Relaxed structures: Fm-3m SrSe(100) on Pa-3 MgSe2(100)

2 cells of SrSe(100) on 1 of MgSe2(100), with [010] along [010]; the film is strained by +3.0% and +3.0% in the plane and −0.8% along its normal. The learned potential PET-MAD placed the film on the substrate, for up to three pairs of terminations. DFT then relaxed up to 6 Å on each side of the interface, with the rest of the substrate held and the rest of the film rigid, and the same atoms of each slab alone.

The interface (12 Mg, 36 Se and 12 Sr atoms), relaxed in r2SCAN+rVV10:
60
Lattice="6.4411 0 0 0 6.4411 0 0 0 50.4" pbc="T T F"
Se 5.731 0.814 7.395
Se 3.928 4.031 7.39
Mg 3.337 0.027 8.321
Mg 6.322 3.251 8.321
Se 2.534 2.607 8.712
Se 0.686 5.831 8.715
Se 5.732 2.509 10.745
Se 3.929 5.727 10.747
Mg 3.185 3.2 11.338
Mg 0.034 6.424 11.341
Se 2.534 0.686 12.066
Se 0.686 3.907 12.066
Se 5.755 0.686 13.914
Se 3.907 3.907 13.914
Mg 3.22 0 14.6
Mg 0 3.22 14.6
Se 2.534 2.534 15.286
Se 0.686 5.755 15.286
Se 5.755 2.534 17.135
Se 3.907 5.755 17.135
Mg 0 0 17.821
Mg 3.22 3.22 17.821
Se 2.534 0.686 18.507
Se 0.686 3.907 18.507
Se 5.754 0.686 20.344
Se 3.903 3.905 20.345
Mg 0.005 3.213 21.032
Mg 3.211 6.432 21.032
Se 2.56 2.537 21.748
Se 0.654 5.76 21.749
Se 5.711 2.533 23.605
Se 3.946 5.754 23.606
Mg 3.237 3.264 24.349
Mg 6.417 0.044 24.357
Se 2.485 0.758 24.783
Se 0.731 3.978 24.784
Se 6.377 0.283 27.435
Se 3.271 3.504 27.44
Sr 3.248 0.226 27.615
Sr 6.398 3.447 27.614
Se 3.2 0.273 30.649
Sr 6.43 0.267 30.604
Se 0.005 3.493 30.649
Sr 3.216 3.488 30.605
Sr 3.213 0.271 33.721
Se 6.433 0.271 33.721
Se 3.213 3.492 33.721
Sr 6.433 3.492 33.721
Se 3.213 0.271 36.821
Sr 6.433 0.271 36.821
Sr 3.213 3.492 36.821
Se 6.433 3.492 36.821
Sr 3.221 0.277 39.933
Se 6.432 0.273 39.908
Sr 0 3.498 39.933
Se 3.212 3.494 39.908
Sr 6.434 0.274 42.937
Sr 3.213 3.495 42.937
Se 3.212 0.274 43.02
Se 6.432 3.495 43.02

The strained slab of Fm-3m SrSe(100) alone (12 Se and 12 Sr atoms), relaxed in r2SCAN+rVV10:
24
Lattice="6.4411 0 0 0 6.4411 0 0 0 28.8" pbc="T T F"
Sr 3.213 0.271 6.735
Se 6.432 0.271 6.65
Se 3.209 3.493 6.651
Sr 6.432 3.491 6.735
Sr 6.434 0.27 9.735
Sr 3.213 3.491 9.736
Se 3.21 0.271 9.763
Se 6.431 3.492 9.763
Sr 3.21 0.269 12.85
Se 6.431 0.269 12.85
Se 3.21 3.489 12.85
Sr 6.431 3.489 12.85
Se 3.21 0.269 15.95
Sr 6.431 0.269 15.95
Sr 3.21 3.489 15.95
Se 6.431 3.489 15.95
Se 6.43 0.271 19.037
Se 3.21 3.491 19.037
Sr 3.218 0.275 19.062
Sr 6.439 3.495 19.062
Se 3.21 0.271 22.15
Sr 6.432 0.272 22.067
Sr 3.211 3.492 22.067
Se 6.43 3.492 22.15
